Relaxed structures: Fm-3m Pt(100) on P4/nmm TaMoN(001)

5 cells of Pt(100) on 4 of TaMoN(001), with [031] along [100]; the film is strained by −1.3% and −1.3% in the plane and +2.1% along its normal. The learned potential PET-MAD placed the film on the substrate, for up to three pairs of terminations. DFT then relaxed up to 6 Å on each side of the interface, with the rest of the substrate held and the rest of the film rigid, and the same atoms of each slab alone.

The interface (Mo16N16Pt30Ta16), relaxed in r2SCAN+rVV10:
78
Lattice="6.1437 0 0 0 6.1437 0 0 0 40.32" pbc="T T F"
N 3.069 1.529 7.152
N 6.141 1.529 7.152
N 3.069 4.601 7.152
N 6.141 4.601 7.152
Ta 1.534 3.066 7.515
Ta 4.606 3.066 7.515
Ta 1.534 6.137 7.515
Ta 4.606 6.137 7.515
Mo 3.067 1.532 9.346
Mo 6.139 1.532 9.346
Mo 3.067 4.604 9.346
Mo 6.139 4.604 9.346
Mo 1.53 3.068 10.832
Mo 4.602 3.068 10.832
Mo 1.53 6.14 10.832
Mo 4.602 6.14 10.832
Ta 0 1.536 12.667
Ta 3.072 1.536 12.667
Ta 0 4.608 12.667
Ta 3.072 4.608 12.667
N 1.536 0 13.006
N 4.608 0 13.006
N 1.536 3.072 13.006
N 4.608 3.072 13.006
N 0 1.536 14.922
N 3.072 1.536 14.922
N 0 4.608 14.922
N 3.072 4.608 14.922
Ta 1.536 0 15.26
Ta 4.608 0 15.26
Ta 1.536 3.072 15.26
Ta 4.608 3.072 15.26
Mo 0 1.535 17.115
Mo 3.072 1.536 17.091
Mo 0 4.607 17.131
Mo 3.072 4.607 17.115
Mo 1.554 0.021 18.582
Mo 4.586 0.017 18.582
Mo 4.59 3.048 18.582
Mo 1.559 3.053 18.582
Ta 0.001 1.535 20.627
Ta 0.001 4.606 20.6
Ta 3.073 4.606 20.626
N 1.526 0.012 20.665
N 1.551 3.081 20.665
N 4.619 3.056 20.665
N 4.595 6.131 20.666
Ta 3.072 1.533 21.138
Pt 4.928 0.95 23.17
Pt 1.219 2.111 23.171
Pt 3.654 3.385 23.171
Pt 0.002 4.602 23.235
Pt 2.492 5.819 23.171
Pt 0.624 0.308 25.204
Pt 3.073 1.53 25.214
Pt 5.522 2.751 25.204
Pt 1.852 3.979 25.204
Pt 4.295 5.224 25.204
Pt 4.918 0.919 27.2
Pt 1.228 2.139 27.2
Pt 3.683 3.374 27.2
Pt 0.001 4.601 27.161
Pt 2.463 5.828 27.2
Pt 0.615 0.3 29.175
Pt 3.073 1.529 29.175
Pt 5.53 2.758 29.175
Pt 1.844 3.986 29.175
Pt 4.302 5.215 29.175
Pt 4.915 0.913 31.174
Pt 1.229 2.142 31.174
Pt 3.687 3.371 31.174
Pt 0 4.599 31.174
Pt 2.458 5.828 31.174
Pt 0.613 0.3 33.124
Pt 3.071 1.528 33.124
Pt 5.528 2.757 33.124
Pt 1.842 3.986 33.124
Pt 4.299 5.215 33.124

The strained slab of Fm-3m Pt(100) alone (Pt30), relaxed in r2SCAN+rVV10:
30
Lattice="6.1437 0 0 0 6.1437 0 0 0 23.04" pbc="T T F"
Pt 4.921 0.91 6.592
Pt 1.234 2.139 6.592
Pt 3.692 3.368 6.592
Pt 0.006 4.596 6.592
Pt 2.463 5.825 6.592
Pt 0.62 0.295 8.536
Pt 3.078 1.524 8.536
Pt 5.535 2.753 8.536
Pt 1.849 3.982 8.536
Pt 4.307 5.21 8.536
Pt 4.921 0.909 10.521
Pt 1.235 2.138 10.521
Pt 3.693 3.366 10.521
Pt 0.007 4.595 10.521
Pt 2.464 5.824 10.521
Pt 0.622 0.294 12.515
Pt 3.079 1.522 12.515
Pt 5.537 2.751 12.515
Pt 1.85 3.98 12.515
Pt 4.308 5.209 12.515
Pt 4.922 0.907 14.515
Pt 1.236 2.136 14.515
Pt 3.693 3.364 14.515
Pt 0.007 4.593 14.515
Pt 2.464 5.822 14.515
Pt 0.619 0.293 16.465
Pt 3.077 1.522 16.465
Pt 5.534 2.751 16.465
Pt 1.848 3.98 16.465
Pt 4.306 5.208 16.465
